Relaxed surfaces of Sc3MgC (Pm-3m)

Miller indices refer to the conventional cell with roughly a = 4.6 Å. A slab's termination, or an adsorbate's site, needn't be the most stable one. Unless it was free, the lattice is the bulk crystal's, which may come from another functional.

A (100) slab (3 C, 3 Mg and 9 Sc atoms, net moment 2 μB), relaxed in r2SCAN with the first 5 atoms held:
15
Lattice="4.6081 0 0 0 4.6081 0 0 0 26.4203" pbc="T T F"
Mg 0 0 12.058
Sc 2.304 2.304 12.058
Sc 2.304 0 14.362
Sc 0 2.304 14.362
C 2.304 2.304 14.362
Mg 0 0 7.538
Sc 2.304 2.304 7.596
C 2.304 2.304 9.714
Sc 2.304 0 9.757
Sc 0 2.304 9.757
Mg 0 0 16.713
Sc 2.304 2.304 16.69
C 2.304 2.304 18.899
Sc 2.304 0 18.982
Sc 0 2.304 18.982

A (111) slab (8 C, 8 Mg and 24 Sc atoms, net moment 10 μB), relaxed in r2SCAN with the first 18 atoms held:
40
Lattice="6.5169 0 0 0 11.2875 0 0 0 25.542" pbc="T T F"
Mg 0 0 11.441
Sc 3.258 0 11.441
Sc 1.629 2.822 11.441
Sc 4.888 2.822 11.441
Sc 0 5.644 11.441
Mg 3.258 5.644 11.441
Sc 1.629 8.466 11.441
Sc 4.888 8.466 11.441
C 0 3.763 12.771
C 3.258 9.406 12.771
Sc 0 1.881 14.101
Mg 3.258 1.881 14.101
Sc 1.629 4.703 14.101
Sc 4.888 4.703 14.101
Mg 0 7.525 14.101
Sc 3.258 7.525 14.101
Sc 1.629 10.347 14.101
Sc 4.888 10.347 14.101
Sc 0 9.165 8.572
Mg 3.258 9.304 8.661
Sc 1.694 0.898 8.754
Sc 4.823 0.898 8.754
Mg 0 3.733 8.751
Sc 3.258 3.64 8.854
Sc 1.587 6.549 8.864
Sc 4.93 6.549 8.864
C 0 11.107 9.289
C 0 7.509 10.106
C 3.258 1.86 10.172
C 0 0.021 15.37
C 3.258 5.66 15.436
C 3.258 2.062 16.253
Sc 1.671 6.62 16.678
Sc 4.846 6.62 16.678
Sc 0 9.528 16.688
Sc 1.565 0.983 16.788
Sc 4.952 0.983 16.788
Mg 3.258 9.436 16.791
Mg 0 3.865 16.881
Sc 3.258 4.004 16.97

A (310) slab (7 C, 7 Mg and 21 Sc atoms, net moment 4.2 μB), relaxed in r2SCAN with the first 15 atoms held:
35
Lattice="4.6081 0 0 0 14.5722 0 0 0 25.8291" pbc="T T F"
Mg 0 1.457 11.093
Sc 0 8.743 11.093
C 2.304 8.743 11.093
Sc 2.304 6.557 11.822
Sc 2.304 13.844 11.822
Sc 0 4.372 12.55
C 2.304 4.372 12.55
Mg 0 11.658 12.55
Sc 2.304 2.186 13.279
Sc 2.304 9.472 13.279
Sc 0 0 14.007
C 2.304 0 14.007
Mg 0 7.286 14.007
Sc 2.304 5.1 14.736
Sc 2.304 12.386 14.736
Sc 2.304 12.311 7.613
Mg 0 10.212 8.309
Sc 2.304 0.597 8.972
Sc 2.304 8.064 9.068
C 2.304 13.131 9.569
Mg 0 5.875 9.707
Sc 0 13.076 9.662
Sc 2.304 10.917 10.381
Sc 2.304 3.729 10.513
C 2.304 10.177 15.343
Sc 0 10.205 15.434
Mg 0 2.993 15.493
Sc 2.304 0.884 16.242
Sc 2.304 8.07 16.174
C 2.304 5.92 16.782
Sc 0 5.936 16.869
Mg 0 13.305 16.864
Sc 2.304 3.842 17.687
C 2.304 1.773 18.195
Sc 0 1.717 18.363

A (211) slab (6 C, 6 Mg and 18 Sc atoms, net moment 8.3 μB), relaxed in r2SCAN with the first 13 atoms held:
30
Lattice="6.5169 0 0 0 7.9815 0 0 0 26.1875" pbc="T T F"
Sc 0 0 11.213
Mg 3.258 0 11.213
C 3.258 3.991 11.213
Sc 1.629 2.661 12.153
Sc 4.888 2.661 12.153
C 0 1.33 13.094
Mg 0 5.321 13.094
Sc 3.258 5.321 13.094
Sc 1.629 0 14.034
Sc 4.888 0 14.034
Sc 0 2.661 14.975
Mg 3.258 2.661 14.975
C 3.258 6.651 14.975
Sc 0 5.333 7.623
Mg 3.258 5.368 7.586
Sc 1.568 7.936 8.431
Sc 4.949 7.936 8.431
Mg 0 2.656 9.31
C 0 6.644 9.325
Sc 3.258 2.732 9.41
Sc 1.621 5.318 10.307
Sc 4.896 5.318 10.307
Sc 1.582 5.39 15.888
Sc 4.935 5.39 15.888
C 0 3.999 16.735
Sc 3.258 0.085 16.811
Mg 0 0.078 16.975
C 3.258 2.194 17.117
Sc 1.479 2.828 17.891
Sc 5.038 2.828 17.891
